Relaxed point defects in ZrLi2N2 (P-3m1)

Each is one defect in a periodic cell, named by the atoms that it adds and removes. Nearby atoms may have rearranged, and its site needn't be the most stable one. Unless it was free, the lattice is the bulk crystal's, which may come from another functional.

One N vacancy (Li32N31Zr16), relaxed in r2SCAN+D4:
79
Lattice="1.6361 8.5013 -5.4056 1.6361 8.5013 5.4056 8.1804 -2.8338 5.4056" pbc="T T T"
Li 1.636 6.635 -3.344
Li 3.332 9.409 -3.313
Li 1.63 4.765 -2.101
Li 3.258 7.549 -2.077
N 3.26 3.771 -1.231
N 1.637 6.615 -1.215
N 4.899 6.61 -1.222
N 3.276 9.446 -1.219
Zr 1.724 2.885 -0.085
Zr 3.285 5.693 0.01
Zr 6.55 5.671 -0.008
Zr 4.88 8.504 0.008
Zr 3.267 11.332 0.009
Zr 6.538 11.359 0.008
Zr 4.925 14.151 0.008
N 3.264 1.898 1.206
N 1.639 4.711 1.206
N 4.918 4.728 1.211
N 8.195 4.732 1.198
N 3.282 7.553 1.221
N 6.559 7.565 1.198
N 4.905 10.387 1.216
N 8.177 10.377 1.201
N 3.268 13.224 1.216
N 6.536 13.22 1.219
N 4.895 16.062 1.201
Li 4.908 0.943 2.076
Li 3.269 3.777 2.069
Li 6.552 3.809 2.076
Li 1.635 6.613 2.076
Li 4.939 6.604 2.076
Li 8.121 6.578 2.091
Li 6.564 9.435 2.062
Li 3.255 9.454 2.085
Li 9.815 9.517 2.092
Li 4.891 12.27 2.083
Li 8.173 12.27 2.073
Li 6.532 15.112 2.073
Li 4.878 -0.963 3.301
Li 3.269 1.908 3.328
Li 6.549 1.931 3.304
Li 1.651 4.711 3.328
Li 4.906 4.721 3.321
Li 8.195 4.714 3.33
Li 3.31 7.54 3.304
Li 6.544 7.574 3.33
Li 4.941 10.364 3.304
Li 8.167 10.382 3.329
Li 6.542 13.223 3.324
Li 9.821 7.559 3.379
N 6.556 -1.882 4.198
N 4.92 0.941 4.171
N 8.182 0.933 4.203
N 3.278 3.782 4.191
N 6.544 3.783 4.187
N 1.639 6.624 4.171
N 4.912 6.609 4.187
N 8.182 6.613 4.183
N 6.547 9.445 4.191
N 9.818 9.449 4.186
N 3.262 9.453 4.203
N 8.174 12.273 4.184
Zr 6.459 0.05 5.316
Zr 1.637 8.403 5.316
Zr 8.183 2.831 5.407
Zr 6.548 5.669 5.393
Zr 9.804 5.667 5.405
Zr 4.907 8.505 5.407
Zr 8.174 8.491 5.405
Zr 6.573 11.334 5.416
Zr 9.805 11.309 5.414
N 8.181 4.72 6.621
N 6.542 7.559 6.621
N 9.814 7.555 6.623
N 8.182 10.4 6.626
Li 8.189 6.617 7.485
Li 9.815 9.427 7.491
Li 8.149 4.706 8.706
Li 9.816 7.556 8.758
